Relaxed point defects in TiSnO4 (I41md)

Each is one defect in a periodic cell, named by the atoms that it adds and removes. Nearby atoms may have rearranged, and its site needn't be the most stable one. Unless it was free, the lattice is the bulk crystal's, which may come from another functional.

O in place of one Ti atom (O65Sn16Ti15, charge -2), loosely relaxed in r2SCAN:
96
Lattice="6.6172 -6.6172 6.1766 6.6172 6.6172 6.1766 -6.6172 -6.6172 6.1766" pbc="T T T"
O 1.332 -0.071 1.603
O -0.021 -2.049 3.072
Sn 0.025 -0.004 3.052
O 3.387 -1.327 3.233
O 3.338 1.308 3.22
O -2.019 -3.295 4.612
O 2.029 -3.332 4.597
O 4.597 -3.309 4.603
Ti 3.35 0.007 4.637
O 4.585 3.287 4.57
Sn 0.006 -3.31 4.667
O 1.317 -0.014 4.749
O 6.066 6.067 5.888
O 3.319 -5.357 6.109
O 3.341 -1.292 6.142
O 3.327 1.283 6.143
O 6.409 4.621 6.128
Ti -0.113 -6.609 6.22
O -3.255 -5.332 6.15
Sn 3.322 -3.323 6.207
Sn 3.329 3.305 6.205
O -0.003 -4.625 6.262
O 6.609 -4.496 6.284
O 0.013 -2.011 6.275
O 6.638 -1.944 6.261
O 6.643 2.109 6.292
O -1.303 -6.623 7.708
O 1.272 -6.612 7.682
Ti 6.613 -3.481 7.736
Ti 0.017 -3.286 7.714
O 1.306 0.011 7.657
Sn 3.327 -0.006 7.745
O 5.353 0.041 7.656
O 7.914 0.052 7.702
Sn -3.36 -6.622 7.76
Sn 3.28 -6.609 7.79
O -1.994 -3.298 7.825
O 2.01 -3.32 7.801
O 4.604 -3.345 7.831
Ti 6.609 3.3 7.778
O 4.608 3.352 7.825
O 5.172 -6.428 7.99
O 0.008 -8.655 9.24
O 0.005 -4.62 9.189
O 0.046 -2.063 9.181
O 6.616 -2.016 9.223
O 6.607 2.029 9.21
Ti -3.27 -9.923 9.289
Sn 0.017 -6.635 9.304
O 6.676 -4.566 9.295
Ti 3.333 -3.277 9.286
Ti 9.918 -3.297 9.275
O 3.415 -1.327 9.321
Sn 0.054 -0.019 9.277
Sn 6.597 -0.021 9.278
O 3.433 1.337 9.316
Ti 3.328 3.263 9.292
O 3.231 -7.934 9.43
O 9.892 -1.312 9.355
O 9.984 1.281 9.406
O 3.185 -5.275 9.457
O 1.493 0.037 10.633
O 2.041 -9.966 10.77
Ti 3.321 -6.611 10.807
Sn -0.001 -3.367 10.77
O 4.59 -3.323 10.786
O 8.654 -3.286 10.793
O 2.019 -3.236 10.783
Sn 6.622 -3.246 10.841
Ti 3.226 0.002 10.848
Sn 0.014 -9.923 10.854
O -1.283 -6.579 10.914
O 1.299 -6.591 10.924
O 5.319 -6.615 10.949
O 5.362 0.01 10.909
O 7.912 -0.01 10.896
Ti 9.783 -0.031 10.872
O 3.289 -7.898 12.342
Ti 6.634 -6.599 12.319
O 3.305 -5.327 12.348
O 3.365 -1.286 12.318
O 9.895 -1.289 12.344
Sn 3.304 -9.926 12.392
Ti 0.042 -6.695 12.389
O 6.624 -4.594 12.449
Sn 3.295 -3.306 12.389
O 6.607 -1.996 12.485
Sn 3.338 -6.612 13.94
O 5.364 -6.63 13.88
Ti 6.643 -3.346 13.922
O 2.018 -9.946 14.004
O 2 -3.268 14.017
O 4.61 -3.326 14.004
O 8.618 -3.337 13.998
O 6.579 -4.596 15.417
O 5.313 -6.983 17.02

O in place of one Ti atom (O65Sn16Ti15, charge -4), loosely relaxed in r2SCAN:
96
Lattice="6.6172 -6.6172 6.1766 6.6172 6.6172 6.1766 -6.6172 -6.6172 6.1766" pbc="T T T"
O 1.418 0.294 1.708
Sn 0.002 -0.003 3.008
O 0.017 -2.038 3.094
O 3.34 -1.313 3.224
O 3.41 1.334 3.265
O -2.038 -3.283 4.604
Sn -0.004 -3.326 4.641
O 2.032 -3.306 4.619
O 4.592 -3.317 4.613
Ti 3.314 0.013 4.614
O 4.545 3.321 4.569
O 1.301 0.019 4.747
O 6.152 4.635 6.029
O -3.254 -5.316 6.128
O 3.281 -5.323 6.156
Sn 3.317 -3.303 6.216
O 3.321 -1.277 6.153
Ti 6.618 -0.045 6.2
O 3.315 1.295 6.15
O -0.009 -4.601 6.269
O 6.585 -4.487 6.289
O -0.002 -2 6.255
O 6.628 -1.941 6.256
O 6.629 2.034 6.257
O -1.284 -6.614 7.693
O 1.29 -6.609 7.693
Ti 6.625 -3.464 7.726
Ti -0.005 -3.246 7.697
O 1.271 0.012 7.677
Sn 3.302 0.009 7.747
O 5.335 0.034 7.665
O 7.896 0.036 7.674
Ti 6.602 3.379 7.682
Sn -3.3 -6.587 7.77
Sn 3.313 -6.618 7.771
O 5.237 -6.643 7.815
O -2.014 -3.281 7.809
O 1.99 -3.284 7.817
O 4.591 -3.315 7.833
O 4.577 3.339 7.83
O -0.004 -8.646 9.238
O -0.017 -4.605 9.175
O -0.017 -2.045 9.188
O 6.607 -1.993 9.222
O 6.596 2.037 9.217
Sn 0.002 -6.625 9.278
O 6.544 -4.552 9.293
Ti 3.327 -3.255 9.281
Ti 9.9 -3.25 9.279
O 3.387 -1.317 9.324
O 9.837 -1.323 9.323
Sn 6.614 0.016 9.287
O 3.38 1.332 9.33
O 9.882 1.318 9.35
Ti 3.312 3.273 9.274
Ti 9.92 3.259 9.299
O 3.23 -7.932 9.423
O 3.257 -5.283 9.416
O 1.449 -0.008 10.681
O 2.021 -9.954 10.773
Ti 3.302 -6.603 10.797
Sn -0.033 -3.384 10.769
O 1.995 -3.263 10.758
O 4.551 -3.286 10.805
O 8.617 -3.314 10.778
Sn 6.587 -3.231 10.831
Sn -0.002 -9.919 10.854
O -1.295 -6.604 10.901
O 1.295 -6.58 10.896
O 5.311 -6.614 10.919
Ti 3.199 0.01 10.863
O 5.336 0.003 10.915
O 7.898 0.024 10.913
Ti 10.039 0.015 10.866
O 3.278 -7.889 12.329
Ti 6.612 -6.57 12.32
O 3.301 -5.319 12.32
O 3.359 -1.274 12.34
O 9.87 -1.287 12.319
Ti 6.62 0.024 12.315
Sn 3.291 -9.917 12.38
O 6.604 -4.585 12.435
Sn 3.237 -3.29 12.401
Sn 9.907 -3.3 12.38
O 6.62 -1.99 12.473
O 0.812 -1.903 12.88
O 5.339 -6.61 13.849
Sn 3.309 -6.6 13.93
Ti 6.584 -3.317 13.917
O 2.001 -9.945 13.997
O 4.619 -3.304 13.983
O 8.604 -3.32 13.998
O 2.056 -3.437 14.084
O 6.607 -4.567 15.395
Sn 6.616 -6.613 15.491
O 5.163 -6.601 16.844

O in place of one Ti atom (O65Sn16Ti15, charge -6), loosely relaxed in r2SCAN:
96
Lattice="6.6172 -6.6172 6.1766 6.6172 6.6172 6.1766 -6.6172 -6.6172 6.1766" pbc="T T T"
O 1.377 0.002 1.672
O 0.004 -2.048 3.142
Sn 0.009 0 3.055
O 3.362 -1.318 3.272
O 3.363 1.317 3.273
O 4.581 -3.368 4.599
O 4.58 3.371 4.599
Sn 0.001 -3.363 4.687
O -2.018 -3.279 4.665
O 2.021 -3.28 4.664
Ti 3.312 0 4.656
O 1.306 0.001 4.766
Ti 0.012 -6.615 6.225
O -3.238 -5.328 6.186
O 3.247 -5.329 6.188
Sn 3.333 -3.309 6.229
O 3.33 -1.284 6.188
Ti 0.002 0.002 6.198
Ti 6.623 -0.001 6.212
O 3.332 1.284 6.188
Sn 3.332 3.309 6.23
O 0.005 -4.628 6.32
O 6.622 -4.439 6.328
O 0.003 -2.025 6.288
O 6.618 -1.949 6.251
O 6.615 1.953 6.253
O 6.627 4.443 6.325
O -1.29 -6.619 7.728
O 1.296 -6.615 7.733
Ti 6.62 -3.436 7.746
O 1.264 0.001 7.677
O 5.337 -0.001 7.66
O 7.895 0.002 7.663
Ti 6.619 3.439 7.743
Sn -3.324 -6.617 7.807
Sn 3.331 -6.617 7.812
O 4.61 -3.407 7.826
O -2.01 -3.273 7.847
Ti 0.006 -3.258 7.772
O 2.013 -3.278 7.846
Sn 3.289 0.001 7.81
O 4.611 3.411 7.825
O 5.246 -6.62 7.86
O 0.004 -2.061 9.219
O 0.003 -8.641 9.256
Sn 0 -6.616 9.322
O 0 -4.592 9.255
O 6.616 -4.568 9.32
Ti 3.358 -3.254 9.301
Ti 9.88 -3.252 9.298
O 6.615 -2.005 9.258
O 3.636 -1.395 9.287
O 9.572 -1.406 9.282
Sn 6.611 0.001 9.264
O 3.638 1.394 9.288
O 9.581 1.406 9.284
O 6.615 2.007 9.258
Ti 3.358 3.253 9.301
Ti 9.88 3.253 9.299
O 3.255 -7.935 9.453
O 3.26 -5.298 9.452
O 1.877 0 10.213
O 2.04 -9.987 10.777
Ti 3.313 -6.617 10.84
O 2.041 -3.251 10.776
O 4.599 -3.335 10.841
O 8.638 -3.339 10.84
Sn 0.002 -9.932 10.868
O -1.309 -6.617 10.908
O 1.31 -6.614 10.908
O 5.313 -6.618 10.942
Sn 0.001 -3.305 10.867
Sn 6.62 -3.252 10.864
Ti 3.423 -0.001 10.905
O 5.394 -0.001 10.935
O 7.84 0.002 10.924
Ti 9.805 -0.001 10.908
Sn 3.286 -9.928 12.409
O 3.284 -7.901 12.369
O 3.288 -5.333 12.37
Sn 3.286 -3.307 12.408
O 3.375 -1.291 12.363
O 9.861 -1.288 12.365
O 6.618 -4.592 12.464
O 6.624 -1.988 12.497
O 5.356 -6.618 13.843
Ti 6.622 -3.354 13.948
O 2.006 -10.031 14.001
Sn 3.33 -6.618 13.996
O 4.608 -3.34 14.023
O 8.629 -3.341 14.023
O 2.007 -3.206 14.001
O 6.617 -4.554 15.393
Sn 6.613 -6.616 15.625
O 4.704 -6.626 16.33
O 6.548 -6.606 17.567

O in place of one Ti atom (O65Sn16Ti15, charge -1, atomic moments summing to 0.9 μB), loosely relaxed in r2SCAN:
96
Lattice="6.6172 -6.6172 6.1766 6.6172 6.6172 6.1766 -6.6172 -6.6172 6.1766" pbc="T T T"
O 1.324 -0.049 1.592
O -0.02 -2.061 3.068
Sn 0.043 -0.027 3.053
O 3.38 -1.323 3.23
O 3.341 1.31 3.22
O -2.019 -3.296 4.608
O 2.023 -3.328 4.6
O 4.594 -3.307 4.607
Ti 3.354 0.006 4.644
O 4.587 3.304 4.58
Sn 0.003 -3.297 4.688
O 1.321 -0.015 4.751
O 6.143 6.102 5.951
O 3.302 -5.355 6.119
O -3.26 -5.333 6.146
O 3.345 -1.288 6.141
Ti 0.028 0.021 6.146
O 3.328 1.283 6.139
O 6.417 4.706 6.137
Ti -0.147 -6.611 6.223
Sn -3.311 -3.31 6.213
Sn 3.313 -3.319 6.209
Sn 3.324 3.303 6.206
O -0.012 -4.624 6.271
O 6.61 -4.498 6.28
O 0.008 -2.002 6.287
O 6.649 -1.942 6.255
O 6.644 2.155 6.28
O 1.312 0.012 7.644
O -1.315 -6.625 7.713
O 1.242 -6.617 7.679
Ti 6.618 -3.484 7.731
Ti 0.012 -3.293 7.718
Sn 3.335 -0.002 7.743
O 5.362 0.055 7.652
O 7.916 0.057 7.707
Sn -3.366 -6.622 7.758
Sn 3.238 -6.613 7.775
O -1.997 -3.297 7.827
O 2.005 -3.316 7.812
O 4.607 -3.338 7.823
Ti 6.616 3.21 7.838
O 4.624 3.344 7.817
O 5.198 -6.515 7.869
O 0 -8.652 9.237
O -0.004 -4.611 9.189
O 0.022 -2.041 9.188
O 6.617 -2.043 9.226
O 6.612 2 9.248
Ti -3.262 -9.914 9.296
Sn 0.008 -6.628 9.308
O 6.63 -4.596 9.278
Ti 3.345 -3.264 9.281
Ti 9.92 -3.309 9.277
O 3.417 -1.322 9.32
Sn 6.587 -0.057 9.276
Sn 0.068 -0.004 9.265
O 3.415 1.336 9.318
Ti 3.319 3.264 9.288
O 3.253 -7.926 9.407
O 3.261 -5.295 9.41
O 9.914 -1.302 9.374
O 9.985 1.281 9.415
O 1.475 0.019 10.653
O 2.044 -9.95 10.765
Sn 0.014 -9.926 10.848
Ti 3.341 -6.618 10.812
Sn -0.006 -3.347 10.762
O 2.014 -3.252 10.773
O 4.582 -3.322 10.788
Sn 6.615 -3.277 10.841
O 8.648 -3.298 10.787
O -1.277 -6.575 10.923
O 1.311 -6.576 10.915
O 5.334 -6.627 10.904
Ti 3.22 0.002 10.85
O 5.35 0.002 10.903
O 7.895 -0.014 10.897
Ti 9.741 -0.024 10.865
O 3.302 -7.895 12.337
O 3.321 -5.332 12.338
O 3.349 -1.287 12.317
O 9.895 -1.288 12.34
Ti 0.056 -6.707 12.381
Sn 3.282 -3.309 12.388
O 6.618 -4.603 12.452
O 6.598 -2.001 12.474
Sn 3.341 -6.61 13.944
O 5.366 -6.623 13.884
Ti 6.632 -3.326 13.916
O 2.017 -9.941 14.008
O 1.993 -3.283 14.02
O 4.604 -3.322 14.003
O 8.618 -3.327 13.998
O 6.58 -4.593 15.413
O 5.36 -6.926 17.122

O in place of one Ti atom (O65Sn16Ti15, charge -3, atomic moments summing to 0.9 μB), loosely relaxed in r2SCAN:
96
Lattice="6.6172 -6.6172 6.1766 6.6172 6.6172 6.1766 -6.6172 -6.6172 6.1766" pbc="T T T"
O 1.364 0.097 1.649
O 0.006 -2.035 3.104
O 3.343 -1.312 3.219
O 3.329 1.316 3.215
O -2.035 -3.295 4.608
O 2.028 -3.304 4.61
O 4.589 -3.321 4.602
Ti 3.297 0.006 4.616
O 4.57 3.311 4.579
Sn -0.005 -3.323 4.658
O 1.285 0.011 4.731
O -3.283 -5.327 6.149
O 3.318 -1.277 6.143
O 3.302 1.292 6.143
O 6.189 4.675 6.103
O 3.276 -5.322 6.151
Sn 3.316 -3.306 6.21
O 6.614 -1.935 6.245
Ti 6.609 -0.05 6.197
O -0.001 -4.601 6.276
O 6.601 -4.485 6.292
O -0.003 -1.999 6.264
O 6.638 2.088 6.277
O -1.27 -6.616 7.69
O 1.291 -6.617 7.689
Ti 6.616 -3.446 7.718
Ti -0.002 -3.255 7.702
O 1.27 0.007 7.676
Sn 3.301 0.009 7.745
O 5.333 0.047 7.661
O 7.887 0.043 7.67
Ti 6.6 3.374 7.732
Sn -3.277 -6.611 7.762
Sn 3.307 -6.616 7.768
O 5.234 -6.627 7.815
O -2.011 -3.288 7.816
O 1.994 -3.279 7.815
O 4.594 -3.321 7.832
O 4.592 3.339 7.835
O 0.002 -8.648 9.238
Sn 6.564 -6.62 9.234
O -0.001 -4.607 9.173
O -0.014 -2.045 9.203
O 6.608 -1.997 9.219
O 6.598 2.05 9.208
Sn 0.005 -6.627 9.278
O 6.606 -4.568 9.272
Ti 3.323 -3.256 9.276
Ti 9.897 -3.245 9.273
O 3.393 -1.319 9.321
O 9.837 -1.326 9.321
Sn 6.609 0.014 9.285
O 3.377 1.332 9.328
O 9.87 1.321 9.339
Ti 3.303 3.273 9.281
Ti 9.916 3.251 9.291
O 3.234 -7.931 9.424
O 3.246 -5.282 9.418
O 1.449 -0.011 10.681
O 2.024 -9.955 10.773
Sn -0.003 -9.928 10.846
Ti 3.286 -6.606 10.802
Sn -0.02 -3.385 10.763
O 4.572 -3.305 10.784
O 8.635 -3.309 10.779
O 2 -3.237 10.784
Sn 6.606 -3.241 10.824
O -1.305 -6.573 10.895
O 1.287 -6.571 10.903
O 5.296 -6.61 10.935
Ti 3.2 0.009 10.852
O 5.335 0.021 10.912
O 7.898 0.027 10.903
Ti 10.034 0.014 10.867
O 3.271 -7.895 12.329
Ti 6.612 -6.571 12.342
O 3.301 -5.325 12.323
O 3.366 -1.281 12.335
O 9.885 -1.288 12.317
Ti 6.628 0.017 12.31
Sn 3.295 -9.923 12.383
O 6.612 -4.585 12.433
Sn 3.288 -3.303 12.392
Sn 9.92 -3.303 12.383
O 6.621 -1.992 12.462
O 0.803 -1.734 12.92
O 5.337 -6.611 13.85
Sn 3.303 -6.606 13.926
Ti 6.598 -3.314 13.915
O 2.002 -9.945 13.996
O 2.048 -3.402 14.044
O 4.625 -3.306 13.991
O 8.614 -3.316 13.996
O 6.614 -4.57 15.389
Sn 6.613 -6.613 15.494
O 5.161 -6.602 16.848

O in place of one Ti atom (O65Sn16Ti15, charge -5, atomic moments summing to 0.8 μB), loosely relaxed in r2SCAN:
96
Lattice="6.6172 -6.6172 6.1766 6.6172 6.6172 6.1766 -6.6172 -6.6172 6.1766" pbc="T T T"
O 1.376 0.002 1.658
Sn 0.004 0 3.041
O 0.003 -2.049 3.136
O 3.36 -1.321 3.27
O 3.361 1.321 3.27
O 4.581 -3.37 4.599
Ti 3.321 0 4.646
O 4.581 3.374 4.599
Sn 0.002 -3.361 4.686
O -2.02 -3.285 4.656
O 2.023 -3.286 4.657
O 1.306 0.001 4.761
Ti -0.006 -6.615 6.222
O -3.236 -5.328 6.186
O 3.249 -5.329 6.184
Sn 3.331 -3.31 6.229
O 3.33 -1.285 6.179
Ti 0.003 0.002 6.176
Ti 6.621 0 6.216
O 3.332 1.286 6.179
Sn 3.331 3.31 6.228
O -0.002 -4.624 6.324
O 6.629 -4.432 6.33
O 0.004 -2.024 6.291
O 6.617 -1.946 6.259
O 6.614 1.949 6.26
O 6.634 4.437 6.328
O -1.29 -6.618 7.727
O 1.292 -6.615 7.724
Ti 6.621 -3.427 7.747
O 1.27 0.002 7.681
O 5.34 0 7.668
O 7.897 0.003 7.664
Ti 6.62 3.429 7.745
Sn -3.323 -6.617 7.809
Sn 3.324 -6.617 7.811
O 5.241 -6.62 7.844
O 4.608 -3.393 7.831
O -2.01 -3.271 7.849
Ti 0.003 -3.256 7.773
O 2.012 -3.278 7.847
Sn 3.299 0 7.792
O 4.609 3.396 7.83
O 0.003 -8.642 9.249
O 0 -4.591 9.25
O 0.006 -2.056 9.228
Sn 0.002 -6.616 9.321
O 6.617 -4.567 9.313
Ti 3.355 -3.246 9.298
Ti 9.882 -3.243 9.297
O 6.619 -2.003 9.261
O 3.595 -1.38 9.294
O 9.612 -1.387 9.289
Sn 6.619 0.001 9.271
O 3.595 1.38 9.295
O 9.622 1.386 9.291
O 6.617 2.005 9.261
Ti 3.354 3.246 9.298
Ti 9.882 3.245 9.297
O 3.256 -7.938 9.449
O 3.259 -5.297 9.449
Sn 0 0.001 9.402
O 1.823 -0.001 10.295
O 2.04 -9.986 10.776
Ti 3.305 -6.617 10.827
O 2.04 -3.252 10.776
O 4.597 -3.329 10.832
O 8.64 -3.332 10.835
Sn 0.001 -9.913 10.869
O -1.307 -6.617 10.905
O 1.31 -6.614 10.906
O 5.315 -6.619 10.939
Sn 0.001 -3.32 10.869
Sn 6.619 -3.254 10.863
Ti 3.403 -0.001 10.912
O 5.385 -0.001 10.931
O 7.848 0.002 10.934
Ti 9.821 -0.001 10.912
Sn 3.289 -9.927 12.406
O 3.287 -7.902 12.358
O 3.29 -5.332 12.359
Sn 3.289 -3.308 12.406
O 3.379 -1.29 12.363
O 9.861 -1.288 12.362
O 6.619 -4.592 12.467
O 6.617 -1.992 12.501
O 5.354 -6.618 13.847
Ti 6.619 -3.357 13.949
O 2.012 -10.017 14.006
Sn 3.326 -6.617 13.975
O 4.608 -3.343 14.025
O 8.629 -3.341 14.024
O 2.012 -3.221 14.006
O 6.618 -4.56 15.403
O 4.76 -6.628 16.41
O 6.541 -6.607 17.576

O in place of one Sn atom (O65Sn15Ti16, charge -2), loosely relaxed in r2SCAN:
96
Lattice="6.6172 -6.6172 6.1766 6.6172 6.6172 6.1766 -6.6172 -6.6172 6.1766" pbc="T T T"
O 1.216 0.28 1.587
O 0.616 0.575 2.856
Ti 3.276 -3.308 3.103
O 0.022 -2.062 3.059
O 3.283 -1.302 3.181
O 3.356 1.309 3.215
O -2.035 -3.304 4.606
O 2.037 -3.294 4.612
O 4.59 -3.322 4.579
O 4.594 3.343 4.601
Sn 0 -3.313 4.66
Ti 3.27 -0.034 4.698
O 1.46 -0.051 5.022
O 3.245 -5.346 6.127
Ti 0.019 -0.047 6.111
O -3.319 -5.341 6.16
O 6.586 -4.596 6.234
Sn 3.332 -3.329 6.206
O 6.639 -2.016 6.239
O 3.412 -1.322 6.186
O 3.408 1.288 6.18
Sn 3.312 3.296 6.208
Ti 6.416 -6.593 6.256
O -0.002 -4.634 6.281
O -0.012 -2.047 6.298
O 6.611 2.007 6.261
O 6.674 4.641 6.279
O 5.222 -6.639 7.505
Ti 6.631 -3.225 7.639
O -1.277 -6.637 7.694
O 1.254 -6.631 7.692
Ti 0.007 -3.327 7.745
O 1.293 -0.021 7.726
O 5.337 -0.042 7.701
O 7.89 -0.037 7.703
Sn -3.294 -6.593 7.787
Sn 3.256 -6.633 7.758
O -2.005 -3.327 7.822
O 2.016 -3.322 7.822
O 4.629 -3.327 7.829
Sn 3.311 -0.013 7.765
O 4.603 3.351 7.823
Ti 6.613 3.48 7.852
O 6.67 -4.675 9.076
O 0.007 -8.65 9.207
O -0.003 -4.593 9.242
O 0.007 -2.056 9.238
O 6.611 -2.102 9.233
Ti 3.317 -9.895 9.276
Sn 0.01 -6.625 9.319
Ti -3.286 -3.332 9.28
Ti 3.31 -3.334 9.273
Sn -0.013 -0.016 9.28
Sn 6.585 -0.018 9.293
O 6.61 1.999 9.257
O 3.291 -7.932 9.368
O 3.3 -5.314 9.354
O 3.316 -1.327 9.393
O 9.9 -1.323 9.372
O 3.33 1.302 9.384
O 9.89 1.302 9.37
Sn -0.001 -9.929 10.799
O 2.027 -9.947 10.763
Ti 3.459 -6.608 10.841
O 4.612 -3.353 10.774
Sn 6.635 -3.384 10.826
O 8.646 -3.374 10.768
O 2.048 -3.31 10.771
Ti 3.181 0.009 10.816
Ti 9.87 -0.015 10.818
O -1.29 -6.643 10.915
O 1.301 -6.605 10.923
Sn 0.014 -3.303 10.862
O 1.299 0.017 10.874
O 5.301 -0.041 10.937
O 7.897 -0.03 10.897
O 5.255 -6.608 11.05
O 3.266 -7.911 12.332
Ti 0.036 -6.491 12.345
O 3.261 -5.324 12.344
O 9.852 -1.299 12.298
Sn 3.301 -9.924 12.379
Sn 3.312 -3.303 12.388
O 6.622 -2.035 12.429
O 3.222 -1.267 12.374
Ti 6.563 -0.03 12.354
O 6.622 -4.625 12.455
Sn 3.308 -6.624 13.929
O 5.325 -6.639 13.888
Ti 6.612 -3.33 13.898
O 2.013 -9.933 13.997
O 2.019 -3.311 14.007
O 4.614 -3.301 13.998
O 8.623 -3.325 14
O 6.609 -4.592 15.381
O 5.275 -6.622 17.05

O in place of one Sn atom (O65Sn15Ti16, charge -4), loosely relaxed in r2SCAN:
96
Lattice="6.6172 -6.6172 6.1766 6.6172 6.6172 6.1766 -6.6172 -6.6172 6.1766" pbc="T T T"
O 1.342 -0.006 1.425
O 0.036 -2.079 3.024
Ti 3.284 -3.309 3.095
O 3.337 -1.315 3.184
O 3.343 1.31 3.187
O -2.029 -3.29 4.593
Sn 0.005 -3.277 4.649
O 2.046 -3.29 4.594
O 4.598 -3.321 4.576
Ti 3.297 0.004 4.627
O 4.594 3.319 4.582
O 1.434 0.008 4.908
O -3.266 -5.328 6.124
O 3.259 -5.321 6.115
O 6.623 -4.591 6.246
Sn -3.307 -3.313 6.198
Sn 3.336 -3.299 6.197
O 6.635 -1.97 6.239
O 3.39 -1.289 6.152
Ti 0.168 0.015 6.162
O 3.388 1.291 6.159
Sn 3.331 3.305 6.198
O -0.01 -4.607 6.268
O 0.075 -2.033 6.306
O 6.627 1.978 6.261
O 6.615 4.596 6.259
Ti 6.618 -6.611 6.444
O 5.254 -6.605 7.564
Sn -3.313 -6.615 7.744
O -1.288 -6.624 7.687
O 1.264 -6.647 7.653
Sn 3.293 -6.618 7.742
Ti -0.006 -3.28 7.744
O 1.312 -0.004 7.722
Sn 3.355 -0.003 7.748
O 5.362 -0.002 7.684
O 7.924 0.029 7.687
Ti 6.608 -3.427 7.787
O -1.989 -3.285 7.816
O 2.006 -3.258 7.786
O 4.601 -3.335 7.825
O 4.603 3.336 7.82
Ti 6.618 3.457 7.81
O 0.015 -8.648 9.205
O 0.018 -4.586 9.217
O 6.71 -4.505 9.164
O 6.638 -1.99 9.246
Ti 3.308 -9.921 9.27
O 3.249 -7.94 9.337
Sn 0.012 -6.611 9.277
O 3.077 -5.255 9.274
Ti 3.263 -3.368 9.261
Ti 9.895 -3.302 9.271
O 0.023 -2.049 9.252
Sn 6.63 0.01 9.285
O 6.63 2.012 9.26
O 3.309 -1.297 9.359
O 9.901 -1.317 9.37
O 3.333 1.315 9.352
O 9.912 1.308 9.357
O 5.102 -6.053 10.27
O 4.582 -3.32 10.738
Sn 0.008 -9.899 10.848
O 2.037 -9.948 10.753
Ti 3.397 -6.631 10.815
O 2.034 -3.287 10.788
Sn 6.612 -3.334 10.797
O 8.656 -3.338 10.78
Ti 3.223 -0.023 10.812
Ti 10.008 0.009 10.832
O -1.288 -6.616 10.88
O 1.314 -6.602 10.877
Sn 0.002 -3.347 10.866
O 1.326 0.004 10.88
O 5.315 -0.004 10.911
O 7.913 0.002 10.927
O 5.265 -7.149 11.201
Ti 0.055 -6.615 12.345
O 3.349 -5.348 12.323
O 3.356 -1.294 12.298
O 9.881 -1.292 12.294
Ti 6.603 0.016 12.312
O 3.174 -7.929 12.361
O 6.587 -4.636 12.427
Sn 3.338 -3.322 12.367
O 6.605 -2.041 12.436
Sn 3.339 -6.634 13.925
O 5.357 -6.641 13.911
Ti 6.613 -3.308 13.904
O 2.045 -9.947 13.992
O 2.048 -3.302 13.978
O 4.63 -3.321 13.991
O 8.621 -3.34 13.974
O 6.632 -4.575 15.405
Sn 6.611 -6.618 15.504
O 5.28 -6.615 17.057

O in place of one Sn atom (O65Sn15Ti16, charge -1, atomic moments summing to 0.9 μB), loosely relaxed in r2SCAN:
96
Lattice="6.6172 -6.6172 6.1766 6.6172 6.6172 6.1766 -6.6172 -6.6172 6.1766" pbc="T T T"
O 1.194 0.294 1.639
O 0.569 0.566 2.843
O 0.022 -2.049 3.05
Ti 3.271 -3.319 3.103
O 3.291 -1.306 3.181
O 3.329 1.3 3.199
O -2.037 -3.31 4.614
O 2.038 -3.3 4.613
O 4.594 -3.325 4.582
O 4.583 3.333 4.6
Sn -0.001 -3.295 4.661
Ti 3.28 -0.04 4.704
O 1.45 -0.026 4.972
O 3.254 -5.356 6.124
Ti 0.013 -0.031 6.093
Ti -0.038 -6.604 6.186
Ti 6.377 -6.596 6.203
O -3.345 -5.358 6.186
O 6.59 -4.594 6.231
Sn -3.323 -3.322 6.207
Sn 3.338 -3.337 6.208
O 6.63 -2 6.218
O 3.4 -1.324 6.185
O 3.403 1.279 6.177
Sn 3.297 3.288 6.212
O 0.003 -4.619 6.279
O -0.003 -2.039 6.3
O 6.609 2.019 6.261
O 6.669 4.652 6.282
O 5.242 -6.632 7.514
Ti 6.635 -3.172 7.579
O -1.246 -6.617 7.701
O 1.267 -6.609 7.699
Ti 0.013 -3.318 7.744
O 1.299 -0.014 7.706
O 5.34 -0.049 7.7
O 7.886 -0.037 7.706
Sn -3.241 -6.616 7.793
Sn 3.268 -6.642 7.759
O 4.657 -3.358 7.831
O -2.015 -3.33 7.826
O 2.025 -3.325 7.825
Sn 3.311 -0.012 7.771
O 4.598 3.347 7.822
Ti 6.608 3.474 7.857
O 6.697 -4.79 9.071
O 0.008 -8.645 9.211
O -0.002 -4.581 9.246
O 0.004 -2.052 9.238
O 6.614 -2.129 9.23
Ti 3.322 -9.901 9.277
Sn 0.028 -6.615 9.328
Ti -3.277 -3.332 9.28
Ti 3.305 -3.348 9.276
Sn 0.002 -0.019 9.257
Sn 6.582 -0.012 9.296
O 6.603 2.009 9.262
O 3.292 -7.935 9.37
O 3.318 -5.318 9.358
O 3.322 -1.332 9.392
O 9.894 -1.33 9.369
O 3.336 1.296 9.39
O 9.893 1.296 9.37
O 2.024 -9.953 10.766
Sn 0.001 -9.94 10.781
Ti 3.452 -6.621 10.844
O 4.615 -3.351 10.781
O 8.621 -3.389 10.762
O 2.05 -3.312 10.772
Ti 3.182 -0.001 10.81
Ti 9.849 -0.014 10.812
O -1.287 -6.63 10.914
O 1.31 -6.599 10.933
Sn 0.013 -3.294 10.865
Sn 6.619 -3.282 10.898
O 1.3 0.012 10.869
O 5.31 -0.045 10.945
O 7.898 -0.035 10.888
O 5.266 -6.614 11.036
O 3.268 -7.921 12.335
Ti 0.033 -6.462 12.344
O 3.272 -5.331 12.343
O 9.853 -1.303 12.294
O 6.617 -4.603 12.448
Sn 3.306 -3.312 12.397
O 3.221 -1.273 12.384
O 6.628 -1.992 12.477
Sn 3.31 -6.629 13.928
O 5.328 -6.638 13.876
Ti 6.609 -3.334 13.913
O 1.98 -9.947 13.995
O 2.015 -3.317 14.012
O 4.614 -3.302 14
O 8.618 -3.33 14.003
O 6.604 -4.602 15.376
O 5.275 -6.627 17.037
